Relaxed structures from a DFT study of these cases:
- an O vacancy with added H near the interface of amorphous HfO2 on amorphous InGa3Zn2O8
- an O vacancy near the interface of amorphous HfO2 on amorphous InGa3Zn2O8

They can include metastable forms and reference structures, such as a clean host or a free molecule. Learned potentials proposed many of the starting structures, and made any amorphous part.

A periodic cell (Ga30HHf40In10O159Zn20, charge +3), relaxed in r2SCAN:
260
Lattice="11 0 0 0 11 0 0 0 25.96" pbc="T T T"
Ga 0.833 4.844 0.218
O 0.611 1.31 0.349
O 4.385 5.789 0.553
Ga 1.803 9.317 0.558
O 4.315 0.003 0.674
O 0.619 7.929 0.741
O 3.482 8.473 0.859
Zn 4.795 1.928 1.031
O 10.235 5.803 0.958
In 9.712 2.411 1.101
O 7.635 9.944 1.343
O 1.819 5.451 1.697
Zn 7.25 0.817 1.765
O 7.108 5.779 1.784
Zn 7.045 7.918 1.8
In 9.734 9.828 1.856
O 0.985 10.32 1.92
Ga 1.389 1.257 2.117
Ga 4.499 9.741 2.094
O 3.145 2.001 2.159
O 6.287 2.494 2.208
Ga 0.526 6.745 2.279
O 9.024 7.768 2.264
O 0.571 2.988 2.376
In 3.496 6.711 2.38
O 9.307 0.858 2.517
Ga 8.896 5.584 2.511
O 8.909 3.7 2.571
Zn 2.62 3.797 2.711
Zn 5.972 4.38 2.677
O 5.213 8.031 2.845
O 5.741 10.984 3.026
O 1.748 7.835 3.107
O 4.221 4.88 3.361
O 3.314 10.147 3.443
O 10.591 5.784 3.56
Zn 4.056 0.975 3.682
Ga 1.507 9.621 3.721
Zn 7.802 2.665 3.761
Ga 0.142 4.038 3.875
O 10.292 9.601 3.981
O 1.179 0.719 4.055
O 8.181 6.045 4.262
In 10.114 0.734 4.546
In 9.062 7.92 4.479
Ga 6.731 10.6 4.498
O 1.88 4.223 4.566
Ga 5.424 7.838 4.707
O 7.096 8.836 4.672
O 6.523 3.658 4.83
O 3.469 6.872 4.877
O 8.022 0.95 4.96
O 10.181 2.942 5.018
O 3.721 1.946 5.241
Ga 3.436 5.028 5.167
Ga 7.227 5.184 5.526
O 1.618 9.281 5.582
O 5.902 6.412 5.722
O 5.901 0.18 6.028
In 1.95 1.204 5.998
Zn 5.11 2.896 6.102
Ga 2.762 7.996 6.128
O 9.737 7.862 6.449
O 4.58 8.653 6.354
O 10.837 0.284 6.562
Zn 0.022 9.27 6.686
Ga 7.47 1.032 6.818
Ga 10.465 3.351 6.793
O 4.103 4.492 6.823
O 7.948 5.138 7.233
Ga 4.755 10.324 7.152
O 1.093 2.626 7.271
O 10.535 5.097 7.304
Zn 5.672 7.199 7.421
O 3.05 10.983 7.395
O 6.349 2.334 7.51
O 9.123 2.258 7.576
Ga 9.135 6.568 7.608
O 2.044 7.409 7.718
O 8.345 10.691 7.809
Ga 9.962 0.574 8.229
Zn 0.945 5.849 8.249
O 7.42 7.585 8.266
In 7.74 3.57 8.649
O 0.393 9.804 8.665
O 5.8 10.368 8.657
Ga 4.243 4.627 8.758
O 4.576 6.599 8.899
Ga 7.481 9.362 8.89
Ga 2.209 10.293 8.891
Zn 1.799 2.593 8.982
O 3.8 2.834 9.144
Zn 5.47 1.536 9.159
O 10.217 6.874 9.202
Ga 2.874 7.354 9.447
O 3.491 9.14 9.549
O 6.061 4.565 9.62
O 2.383 5.432 9.575
O 1.977 0.734 9.966
O 7.208 1.99 10.032
Ga 10.742 8.652 10.008
O 9.924 0.981 10.059
In 6.359 6.602 10.204
O 8.979 9.282 10.164
O 8.888 4.143 10.44
O 6.464 8.796 10.524
O 1.362 7.829 10.611
Ga 4.901 9.876 10.635
O 1.127 3.085 10.715
Ga 9.588 5.86 10.675
O 4.883 0.703 10.804
Ga 8.312 0.893 11.017
Zn 0.514 0.424 11.14
In 3.325 1.962 11.202
O 8.177 6.816 11.245
Ga 1.848 4.736 11.328
Zn 7.16 3.448 11.457
O 0.041 5.315 11.649
O 3.539 3.999 11.681
Ga 7.995 8.749 11.729
In 10.24 3.132 11.945
O 5.101 6.654 11.882
O 0.121 9.609 11.902
O 7.784 10.632 12.253
O 4.516 9.353 12.355
O 8.268 2.096 12.498
Ga 4.695 5.051 12.541
Ga 1.15 8.049 12.499
O 10.902 1.285 12.794
O 2.738 0.926 12.915
O 6.219 4.089 12.94
O 2.172 6.345 12.867
Zn 5.691 8.055 13.16
O 1.315 3.702 13.288
O 10.597 7.366 13.364
O 7.599 8.219 13.448
Zn 3.422 10.215 13.549
Zn 10.316 10.42 13.452
O 9.743 4.225 13.743
Hf 0.33 5.51 13.817
Hf 7.412 0.803 14.068
Hf 1.459 1.917 14.07
O 2.087 8.628 14.102
O 4.37 5.218 14.433
Zn 8.879 7.235 14.472
O 5.686 2.04 14.745
Hf 3.191 6.902 14.713
O 8.92 10.68 14.776
Hf 5.896 4.033 14.962
O 4.93 7.928 14.963
O 0.56 10.947 15.101
O 6.104 10.613 15.243
O 8.398 2.142 15.342
O 7.517 5.116 15.345
O 1.721 5.609 15.39
O 2.906 2.325 15.507
O 3.352 10.51 15.476
O 0.143 2.428 15.635
O 10.161 5.944 15.586
Hf 9.364 3.98 15.746
Hf 9.911 0.883 16.116
Hf 4.561 0.955 16.068
Hf 1.593 9.522 16.111
O 7.851 7.655 16.224
Hf 6.124 8.874 16.378
O 2.656 7.674 16.624
O 10.974 8.18 16.653
Hf 0.731 6.302 17.039
Hf 1.841 3.092 17.116
O 0.058 4.202 17.138
O 5.733 4.194 17.104
Hf 7.133 5.935 17.287
O 10.111 10.459 17.543
O 6.03 1.155 17.57
O 8.522 4.435 17.565
O 5.47 7.214 17.562
Hf 9.19 8.557 17.726
O 3.602 1.97 17.847
O 7.497 9.696 17.811
O 2.213 10.183 17.847
O 9.503 1.911 17.906
O 4.94 9.739 17.921
O 2.288 4.903 18.104
O 1.116 1.827 18.438
Hf 3.637 8.149 18.463
Hf 5.463 2.784 18.597
O 8.252 6.933 18.663
Hf 10.011 3.725 18.887
O 10.745 5.906 18.868
O 1.621 7.651 19.008
H 3.811 4.53 19.174
Hf 6.338 10.784 19.174
Hf 10 0.485 19.302
Hf 2.687 0.611 19.28
O 10.086 8.593 19.53
O 6.984 2.561 19.781
O 4.389 4.118 19.861
Hf 1.649 5.744 19.931
O 3.802 6.686 19.864
O 4.726 1.11 20.001
O 8.76 4.644 20.124
O 3.224 9.581 20.091
O 8.245 10.891 20.104
O 0.788 10.95 20.179
O 0.647 3.988 20.27
Hf 9.403 6.561 20.407
O 9.861 2.164 20.49
Hf 0.917 8.907 20.541
O 6.082 9.725 20.921
O 2.469 1.888 21.022
O 0.302 6.902 21.271
O 8.071 7.738 21.346
Hf 7.677 3.45 21.41
Hf 0.584 2.38 21.534
Hf 4.505 5.557 21.478
O 6.49 5.047 21.722
O 2.441 5.558 21.77
Hf 8.097 9.684 21.839
Hf 4.28 9.099 21.881
O 10.253 9.605 21.904
Hf 4.245 1.946 22.083
O 2.221 8.48 22.136
O 5.248 7.298 22.162
O 8.97 5.547 22.399
O 4.2 0.002 22.535
O 6.237 2.247 22.487
O 4.164 3.962 22.825
Hf 7.239 6.696 22.97
O 8.677 2.829 23.068
O 0.424 3.515 23.131
Hf 1.507 6.808 23.112
O 0.479 0.951 23.177
O 7.28 8.699 23.518
O 8.666 10.793 23.518
Hf 10.651 10.206 23.774
O 0.176 8.22 23.935
O 3.162 1.725 24.017
Hf 9.574 4.433 24.005
O 4.238 8.989 24.008
O 3.127 6.39 24.22
Hf 7.108 2.175 24.447
O 5.814 5.904 24.395
O 0.267 5.818 24.542
O 6.052 0.304 24.643
Hf 3.886 10.877 24.634
Hf 1.237 2.207 24.658
O 8.492 6.416 24.709
Hf 4.108 4.478 24.821
O 1.885 10.273 24.954
O 8.002 3.87 25.215
Hf 7.48 9.981 25.197
Hf 4.634 7.462 25.291
O 5.386 2.997 25.385
O 2.294 3.847 25.448
O 10.661 3.481 25.541
Hf 10.119 7.381 25.459
O 9.592 9.435 25.564
O 8.196 1.201 25.891
Zn 7.063 5.403 25.889
O 6.318 8.325 25.931

A periodic cell (Ga30HHf40In10O159Zn20, net moment 1 μB), relaxed in r2SCAN:
260
Lattice="11 0 0 0 11 0 0 0 25.96" pbc="T T T"
Ga 0.836 4.854 0.214
O 0.629 1.34 0.36
Ga 1.816 9.349 0.542
O 4.274 10.995 0.645
O 4.502 5.747 0.671
O 0.6 7.986 0.758
O 3.467 8.461 0.885
Zn 4.767 1.89 1.009
O 10.248 5.826 0.954
In 9.729 2.441 1.098
O 7.66 9.976 1.315
Zn 7.271 0.863 1.731
O 1.825 5.502 1.685
O 7.165 5.865 1.702
Zn 7.07 7.975 1.793
In 9.759 9.839 1.84
O 1.01 10.35 1.909
Ga 1.391 1.288 2.126
O 6.231 2.599 2.141
Ga 4.497 9.773 2.088
O 3.145 2.025 2.17
Zn 5.768 4.548 2.171
Ga 0.502 6.776 2.271
O 9.046 7.8 2.289
O 0.574 3.035 2.373
In 3.465 6.768 2.449
O 9.319 0.87 2.476
O 8.866 3.714 2.543
Ga 8.886 5.592 2.521
Zn 2.634 3.837 2.701
O 5.226 8.072 2.845
O 5.747 0.048 2.988
O 1.703 7.861 3.141
O 4.244 4.909 3.353
O 3.316 10.163 3.449
O 10.58 5.795 3.557
Zn 4.037 0.998 3.706
Zn 7.591 2.799 3.664
Ga 1.483 9.661 3.729
Ga 0.173 4.069 3.894
O 1.167 0.748 4.046
O 10.309 9.638 3.979
O 8.152 6.059 4.256
In 10.084 0.791 4.523
In 9.067 7.942 4.481
Ga 6.736 10.639 4.47
O 1.91 4.275 4.552
Ga 5.447 7.87 4.709
O 7.104 8.871 4.659
O 8.005 0.983 4.929
O 3.465 6.897 4.864
O 10.225 2.968 5.023
O 6.565 3.572 5.05
Ga 3.48 5.049 5.167
O 3.683 1.954 5.268
Ga 7.212 5.182 5.529
O 1.625 9.321 5.595
O 5.886 6.422 5.715
O 5.883 0.201 6.001
In 1.913 1.198 6.025
Ga 2.762 8.021 6.13
Zn 5.067 2.885 6.164
O 4.581 8.671 6.351
O 9.735 7.889 6.451
O 10.819 0.313 6.56
Zn 0.015 9.305 6.691
Ga 7.458 1.076 6.782
Ga 10.457 3.382 6.8
O 4.081 4.512 6.845
Ga 4.755 10.348 7.144
O 1.08 2.651 7.293
O 10.539 5.138 7.275
O 7.935 5.175 7.251
Zn 5.666 7.21 7.421
O 3.048 10.993 7.418
O 6.314 2.308 7.564
O 9.103 2.293 7.569
Ga 9.128 6.593 7.609
O 2.051 7.425 7.722
O 8.322 10.727 7.802
Ga 9.935 0.613 8.225
Zn 0.948 5.862 8.247
O 7.409 7.618 8.261
In 7.705 3.586 8.648
O 0.398 9.804 8.672
O 5.782 10.375 8.659
Ga 4.219 4.636 8.778
O 4.563 6.62 8.9
Ga 7.466 9.392 8.889
Ga 2.208 10.304 8.913
Zn 1.778 2.611 9.008
Zn 5.463 1.512 9.181
O 3.779 2.839 9.162
O 10.211 6.881 9.206
Ga 2.866 7.366 9.463
O 6.033 4.581 9.625
O 2.372 5.443 9.592
O 3.477 9.152 9.606
O 1.964 0.747 9.988
O 7.201 1.994 10.048
Ga 10.732 8.657 10.011
O 9.911 0.991 10.064
In 6.344 6.62 10.199
O 8.967 9.296 10.168
O 8.88 4.14 10.438
O 6.454 8.809 10.531
O 1.347 7.823 10.623
O 1.108 3.108 10.74
Ga 9.571 5.857 10.668
Ga 4.892 9.878 10.682
O 4.873 0.706 10.829
Ga 8.3 0.888 11.026
Zn 0.493 0.42 11.147
In 3.316 1.972 11.219
O 8.165 6.823 11.233
Ga 1.829 4.763 11.364
Zn 7.161 3.438 11.461
O 3.522 4.01 11.694
O 0.006 5.327 11.675
Ga 7.986 8.745 11.735
O 5.075 6.695 11.874
O 0.11 9.601 11.905
In 10.224 3.128 11.965
O 7.749 10.625 12.254
O 4.545 9.387 12.415
O 8.264 2.084 12.509
Ga 4.697 5.075 12.514
Ga 1.135 8.038 12.515
O 10.899 1.275 12.806
O 2.737 0.922 12.93
O 6.223 4.13 12.905
O 2.14 6.334 12.859
Zn 5.694 8.055 13.203
O 1.288 3.703 13.311
O 10.589 7.385 13.422
O 7.605 8.2 13.454
Zn 10.331 10.395 13.473
Zn 3.426 10.221 13.614
O 9.713 4.204 13.77
Hf 0.284 5.51 13.843
Hf 7.392 0.774 14.074
Hf 1.454 1.914 14.081
O 2.096 8.624 14.104
O 4.35 5.231 14.392
Zn 8.858 7.262 14.563
O 5.671 2.014 14.672
Hf 3.187 6.904 14.721
O 8.911 10.645 14.766
Hf 5.856 4.014 14.943
O 4.924 7.929 14.993
O 0.561 10.902 15.093
O 8.386 2.103 15.342
O 6.105 10.608 15.278
O 7.466 5.054 15.447
O 1.689 5.629 15.38
O 2.899 2.337 15.516
O 3.334 10.531 15.533
O 0.145 2.374 15.643
O 10.119 5.912 15.613
Hf 9.307 3.956 15.777
Hf 9.903 0.842 16.11
Hf 4.575 0.989 16.084
Hf 1.578 9.489 16.151
O 7.844 7.65 16.28
Hf 6.135 8.869 16.444
O 2.677 7.665 16.626
O 10.974 8.126 16.684
O 5.527 4.054 16.96
Hf 1.819 3.04 17.138
O 0.011 4.152 17.126
Hf 0.713 6.24 17.067
Hf 7.028 5.771 17.471
O 10.153 10.397 17.51
O 5.954 1.223 17.576
O 8.493 4.33 17.631
O 5.448 7.181 17.578
Hf 9.155 8.503 17.75
O 7.521 9.73 17.835
O 9.504 1.855 17.889
O 3.546 1.992 17.901
O 2.188 10.131 17.884
O 2.222 4.86 18.032
O 4.958 9.71 17.951
O 1.062 1.753 18.459
Hf 3.695 8.063 18.458
Hf 5.369 2.909 18.683
O 8.265 6.862 18.696
Hf 10.03 3.668 18.908
O 10.76 5.819 18.905
O 1.669 7.553 19.006
H 6.309 4.788 19.091
Hf 6.419 10.967 19.203
Hf 10.094 0.431 19.257
Hf 2.704 0.547 19.291
O 10.136 8.505 19.533
O 6.964 2.172 19.744
O 3.834 6.436 19.744
Hf 1.747 5.653 19.916
O 4.66 0.968 19.974
O 3.263 9.445 20.096
O 8.361 10.835 20.097
O 8.813 4.548 20.225
O 0.823 10.851 20.192
O 0.706 3.919 20.279
O 4.492 3.576 20.404
Hf 9.451 6.519 20.436
O 9.882 2.097 20.462
Hf 0.978 8.817 20.532
O 6.15 9.793 20.935
O 2.409 1.769 21.046
Hf 7.6 3.286 21.302
O 0.387 6.843 21.268
O 8.067 7.728 21.305
Hf 4.598 5.404 21.382
Hf 0.567 2.327 21.538
O 6.599 4.971 21.843
O 2.55 5.55 21.784
Hf 8.12 9.666 21.808
Hf 4.365 9.108 21.865
O 10.286 9.537 21.916
Hf 4.242 2.049 21.967
O 5.281 7.248 22.048
O 2.275 8.457 22.16
O 9.109 5.706 22.429
O 4.205 0.023 22.501
O 6.233 2.17 22.495
O 4.2 3.985 22.929
Hf 7.25 6.702 22.929
O 8.682 2.85 22.951
O 0.444 3.511 23.12
Hf 1.577 6.792 23.105
O 0.455 0.953 23.202
O 7.248 8.714 23.49
O 8.681 10.788 23.494
Hf 10.669 10.18 23.753
Hf 9.616 4.428 23.906
O 0.253 8.21 23.944
O 3.146 1.742 24.009
O 4.286 8.973 24.004
Hf 7.1 2.201 24.418
O 5.799 5.964 24.413
O 3.108 6.388 24.356
O 0.291 5.808 24.528
Hf 3.901 10.902 24.56
O 6.058 0.316 24.659
Hf 1.252 2.212 24.658
O 8.493 6.503 24.699
Hf 4.125 4.492 24.856
O 1.902 10.281 24.928
O 8.002 3.924 25.089
Hf 7.492 9.983 25.16
Hf 4.64 7.479 25.326
O 5.404 2.996 25.396
Hf 10.159 7.378 25.425
O 10.65 3.503 25.521
O 2.305 3.845 25.481
O 9.6 9.429 25.525
Zn 7.157 5.491 25.807
O 8.203 1.26 25.868
O 6.317 8.366 25.934

A periodic cell (Ga30HHf40In10O159Zn20, charge +3), relaxed in r2SCAN:
260
Lattice="11 0 0 0 11 0 0 0 25.96" pbc="T T T"
Ga 0.842 4.84 0.235
O 0.642 1.329 0.359
O 4.431 5.824 0.598
Ga 1.821 9.352 0.552
O 4.304 0.009 0.656
O 0.575 8.013 0.806
O 3.481 8.483 0.864
O 10.268 5.823 0.959
Zn 4.823 1.903 1.057
In 9.748 2.419 1.103
O 7.692 9.962 1.319
O 1.841 5.483 1.697
Zn 7.298 0.824 1.758
O 7.128 5.781 1.778
Zn 7.058 7.938 1.802
In 9.778 9.809 1.845
O 1.027 10.353 1.93
Ga 1.418 1.276 2.128
Ga 4.503 9.76 2.086
O 3.172 2.014 2.182
O 6.324 2.501 2.216
Ga 0.548 6.765 2.293
O 9.01 7.765 2.297
O 0.6 3.015 2.372
In 3.513 6.732 2.408
O 9.343 0.858 2.506
Ga 8.908 5.606 2.522
O 8.942 3.716 2.57
Zn 2.634 3.814 2.718
Zn 5.979 4.392 2.65
O 5.228 8.051 2.85
O 5.761 10.994 3.004
O 1.769 7.85 3.129
O 4.239 4.885 3.371
O 3.341 10.155 3.462
O 10.606 5.801 3.565
Zn 4.073 0.981 3.704
Ga 1.527 9.638 3.729
Zn 7.813 2.691 3.757
Ga 0.147 4.051 3.876
O 10.311 9.603 3.978
O 1.19 0.738 4.066
O 8.196 6.04 4.282
In 10.119 0.736 4.541
In 9.062 7.928 4.49
Ga 6.738 10.614 4.488
O 1.886 4.234 4.572
Ga 5.434 7.858 4.715
O 7.103 8.852 4.682
O 6.533 3.655 4.849
O 3.475 6.874 4.882
O 8.026 0.959 4.955
O 10.185 2.949 5.014
Ga 3.444 5.032 5.174
O 3.723 1.963 5.251
Ga 7.223 5.189 5.536
O 1.619 9.291 5.591
O 5.906 6.425 5.723
O 5.894 0.189 6.016
In 1.947 1.232 6.006
Zn 5.114 2.91 6.11
Ga 2.757 7.998 6.127
O 4.573 8.66 6.358
O 9.723 7.874 6.463
O 10.829 0.296 6.565
Zn 0.015 9.279 6.682
Ga 7.463 1.044 6.81
Ga 10.444 3.361 6.792
O 4.107 4.505 6.836
Ga 4.745 10.337 7.142
O 1.079 2.649 7.272
O 7.921 5.144 7.255
O 10.51 5.106 7.304
Zn 5.651 7.193 7.427
O 3.041 10.998 7.396
O 6.334 2.331 7.523
O 9.105 2.267 7.577
Ga 9.109 6.578 7.617
O 2.029 7.406 7.712
O 8.325 10.7 7.809
Ga 9.944 0.577 8.227
Zn 0.924 5.851 8.246
O 7.395 7.591 8.272
In 7.715 3.57 8.665
O 0.369 9.807 8.664
O 5.779 10.376 8.657
Ga 4.224 4.629 8.773
O 4.556 6.603 8.912
Ga 7.452 9.369 8.889
Ga 2.186 10.302 8.882
Zn 1.77 2.609 8.988
O 3.778 2.835 9.148
Zn 5.447 1.527 9.167
O 10.186 6.875 9.211
Ga 2.845 7.359 9.445
O 3.46 9.145 9.549
O 2.361 5.437 9.579
O 6.036 4.564 9.651
O 1.942 0.742 9.956
O 7.174 1.998 10.046
Ga 10.705 8.657 10.004
O 9.901 0.99 10.059
In 6.327 6.605 10.22
O 8.94 9.288 10.161
O 8.851 4.145 10.459
O 6.424 8.793 10.531
O 1.327 7.828 10.606
Ga 4.864 9.871 10.646
O 1.118 3.099 10.726
Ga 9.554 5.862 10.683
O 4.851 0.697 10.815
Ga 8.285 0.894 11.008
Zn 0.493 0.414 11.141
In 3.292 1.968 11.196
Ga 1.835 4.759 11.341
O 8.148 6.824 11.258
Zn 7.125 3.458 11.488
O 3.52 3.998 11.694
O 0.003 5.301 11.653
Ga 7.957 8.752 11.734
In 10.221 3.124 11.939
O 5.099 6.62 11.923
O 0.068 9.596 11.892
O 7.751 10.634 12.241
O 4.46 9.323 12.356
O 8.233 2.091 12.498
Ga 1.097 8.033 12.489
Ga 4.686 5.017 12.578
O 10.861 1.276 12.787
O 2.128 6.322 12.839
O 2.685 0.914 12.886
O 6.18 4.03 13.02
Zn 5.658 8.05 13.175
O 1.274 3.678 13.308
O 10.552 7.349 13.368
Zn 10.231 10.425 13.42
O 7.566 8.229 13.464
Zn 3.366 10.21 13.533
O 9.695 4.197 13.752
Hf 0.277 5.484 13.812
Hf 7.352 0.837 14.047
Hf 1.43 1.889 14.077
O 2.019 8.602 14.093
O 4.312 5.194 14.463
Zn 8.866 7.267 14.491
Hf 3.149 6.899 14.693
O 5.62 2.02 14.819
O 8.836 10.681 14.754
Hf 5.808 4.001 15.043
O 4.899 7.907 14.978
O 0.473 10.908 15.073
O 6.044 10.598 15.173
O 8.335 2.136 15.342
O 7.44 5.073 15.401
O 1.67 5.618 15.36
O 3.212 10.517 15.44
O 2.846 2.287 15.546
O 0.092 2.385 15.628
O 10.109 5.911 15.587
Hf 9.299 3.957 15.752
Hf 4.543 0.831 16.131
Hf 9.847 0.858 16.094
Hf 1.507 9.492 16.087
O 7.859 7.647 16.254
Hf 6.134 8.909 16.339
O 2.612 7.67 16.591
O 10.926 8.126 16.694
Hf 0.676 6.235 17.023
Hf 1.768 3.012 17.128
O 10.99 4.152 17.129
O 5.644 4.273 17.252
Hf 7.114 5.941 17.321
O 10.12 10.426 17.513
O 6.004 1.215 17.566
O 8.476 4.429 17.6
O 5.448 7.311 17.603
O 4.822 9.883 17.611
Hf 9.151 8.547 17.783
O 7.46 9.728 17.837
O 9.49 1.903 17.881
O 3.541 1.957 17.901
O 2.204 10.05 17.87
O 2.217 4.841 18.017
Hf 3.637 8.293 18.326
O 1.056 1.675 18.434
Hf 5.316 2.781 18.678
O 8.238 6.906 18.697
H 4.295 5.791 18.826
Hf 9.964 3.711 18.902
O 10.746 5.852 18.89
O 1.749 7.572 19.083
Hf 6.543 0.03 19.241
Hf 10.171 0.498 19.236
Hf 2.719 0.524 19.31
O 10.135 8.503 19.541
O 3.952 6.293 19.582
O 6.99 2.173 19.738
Hf 1.7 5.632 19.884
O 4.69 1 19.964
O 3.398 9.496 20.047
O 8.443 10.848 20.09
O 0.657 3.928 20.247
O 8.712 4.585 20.188
O 0.866 10.849 20.209
O 4.668 3.671 20.386
O 9.872 2.133 20.474
Hf 9.438 6.524 20.452
Hf 0.944 8.809 20.565
O 6.206 9.841 20.924
O 2.441 1.839 21.001
O 0.368 6.834 21.277
O 8.079 7.732 21.317
Hf 7.624 3.259 21.35
Hf 4.619 5.368 21.542
Hf 0.577 2.348 21.553
O 2.572 5.608 21.697
Hf 8.167 9.672 21.824
O 6.631 4.968 21.868
Hf 4.413 9.13 21.865
O 10.321 9.517 21.939
Hf 4.253 2.036 22.004
O 5.279 7.259 22.003
O 2.309 8.464 22.111
O 9.125 5.696 22.431
O 4.234 0.047 22.498
O 6.244 2.184 22.511
O 8.703 2.85 22.989
O 4.183 3.969 22.965
Hf 7.291 6.702 22.963
O 0.473 3.53 23.117
Hf 1.584 6.803 23.097
O 0.476 0.961 23.187
O 7.27 8.715 23.492
O 8.717 10.782 23.501
Hf 10.71 10.185 23.78
Hf 9.62 4.441 23.949
O 3.162 1.739 23.996
O 0.307 8.216 23.968
O 4.298 9.001 23.981
O 3.151 6.386 24.264
O 5.824 5.965 24.4
Hf 7.114 2.203 24.459
O 0.316 5.811 24.539
Hf 3.922 10.911 24.584
O 6.081 0.317 24.665
Hf 1.267 2.21 24.664
O 8.511 6.469 24.726
Hf 4.13 4.507 24.933
O 1.909 10.293 24.938
O 8.013 3.922 25.128
Hf 7.517 9.984 25.172
Hf 4.656 7.498 25.299
O 5.417 3.005 25.433
Hf 10.181 7.369 25.436
O 10.666 3.492 25.523
O 2.315 3.837 25.5
O 9.623 9.423 25.527
O 8.231 1.248 25.876
Zn 7.116 5.453 25.872
O 6.335 8.358 25.942
